Relaxed point defects in HgGeS (P21/m)

Each is one defect in a periodic cell, named by the atoms that it adds and removes. Nearby atoms may have rearranged, and its site needn't be the most stable one. Unless it was free, the lattice is the bulk crystal's, which may come from another functional.

P in place of one S atom (Ge16Hg16PS15, charge -1), loosely relaxed in r2SCAN+rVV10:
48
Lattice="-3.7831 6.9578 -7.2239 -3.7831 -6.9578 -7.2239 -11.0275 0 1.0707" pbc="T T T"
Ge -17.254 -0.878 -12.511
Hg -7.178 -2.485 -10.975
Hg -7.328 1.165 -10.81
Hg -12.695 0.676 -10.489
Hg -12.754 -2.531 -10.421
Hg -9.791 -0.921 -10.174
Hg -10.078 2.62 -10.112
Hg -15.333 2.489 -9.698
Hg -15.475 -0.635 -9.455
Ge -4.939 -2.564 -8.17
Ge -4.904 4.23 -8.044
Ge -5.525 0.926 -7.914
S -7.972 4.364 -7.667
S -7.947 -6.086 -7.561
Ge -10.472 4.401 -7.596
Ge -10.457 -6.05 -7.526
Ge -10.384 -2.612 -7.543
S -7.904 -2.62 -7.46
P -7.899 0.84 -7.534
Ge -10.828 0.895 -7.508
S -13.471 -2.635 -7.096
S -13.433 -6.152 -7.031
S -13.346 0.853 -7.041
S -13.44 4.298 -6.903
S -4.95 -4.381 -6.541
S -4.974 6.103 -6.491
S -4.913 -0.88 -6.433
S -4.89 2.617 -6.246
S -10.459 -0.833 -5.883
Ge -7.977 2.645 -5.939
S -10.469 2.654 -5.919
Ge -7.891 6.038 -5.949
S -10.453 6.116 -5.881
Ge -7.907 -4.389 -5.848
S -10.429 -4.307 -5.821
Ge -7.97 -0.822 -5.809
Ge -13.483 -4.343 -5.39
Ge -13.463 -0.877 -5.409
Ge -13.452 2.48 -5.291
Hg -3.638 -2.608 -3.76
Hg -3.359 0.688 -3.748
Hg -8.959 -2.583 -3.202
Hg -8.997 1.104 -3.133
Hg -5.993 2.593 -3.042
Hg -6.212 -0.712 -2.942
Hg -11.645 -1.162 -2.474
Hg -11.68 2.682 -2.454
Ge -1.12 0.832 -0.993

P in place of one S atom (Ge16Hg16PS15, charge +1), relaxed in r2SCAN+rVV10:
48
Lattice="-3.7831 6.9578 -7.2239 -3.7831 -6.9578 -7.2239 -11.0275 0 1.0707" pbc="T T T"
Ge -12.173 -0.749 -13.039
Ge -17.632 -0.839 -12.449
Hg -6.295 -2.496 -10.995
Hg -6.3 1.004 -11.013
Hg -11.342 -2.458 -10.707
Hg -11.621 0.854 -10.509
Hg -9.064 2.6 -10.162
Hg -8.819 -0.704 -10.094
Hg -14.332 -1.342 -9.892
Hg -14.46 2.001 -9.863
Ge -5.396 -2.596 -8.014
Ge -6.058 0.938 -7.972
Ge -5.377 4.396 -7.987
Ge -5.414 -6.061 -7.947
Ge -10.964 -5.984 -7.468
S -8.44 -5.97 -7.492
Ge -10.938 -2.552 -7.518
Ge -10.934 4.449 -7.498
S -8.435 4.46 -7.466
S -8.423 -2.529 -7.409
Ge -11.365 0.989 -7.431
P -8.414 0.974 -7.45
S -13.941 -2.577 -6.961
S -13.925 -6.069 -6.923
S -13.82 0.918 -6.936
S -13.917 4.37 -6.898
S -5.458 -0.815 -6.411
S -5.449 2.634 -6.361
S -5.434 -4.302 -6.308
S -5.43 6.119 -6.298
S -10.987 -0.794 -5.869
Ge -8.409 -4.277 -5.756
S -10.963 -4.246 -5.801
Ge -8.514 -0.751 -5.783
S -10.974 2.728 -5.802
Ge -8.5 2.715 -5.787
S -10.964 6.183 -5.824
Ge -13.992 -0.812 -5.288
Ge -13.899 -4.31 -5.247
Ge -13.976 2.598 -5.238
Hg -2.819 -2.562 -3.764
Hg -2.705 0.902 -3.77
Hg -7.829 -2.508 -3.366
Hg -7.777 1.062 -3.345
Hg -5.282 -0.776 -3.061
Hg -5.09 2.726 -3.026
Hg -10.758 1.429 -2.802
Hg -10.813 -1.775 -2.746
